Relaxed crystal structures

In2SeS2 (I41/amd), no spin, relaxed in r2SCAN:
{"group": "I4_1/amd", "origin": 2, "cell": {"a": 7.84, "c": 33.377}, "sites": [["In", "8e", 0, 0.25, 0.2086], ["In", "8c", 0, 0, 0], ["In", "16h", 0, 0.9772, 0.33], ["S", "16h", 0, 0.9885, 0.2507], ["S", "16h", 0, 0.0159, 0.0759], ["Se", "16h", 0, 0.0189, 0.4135]]}
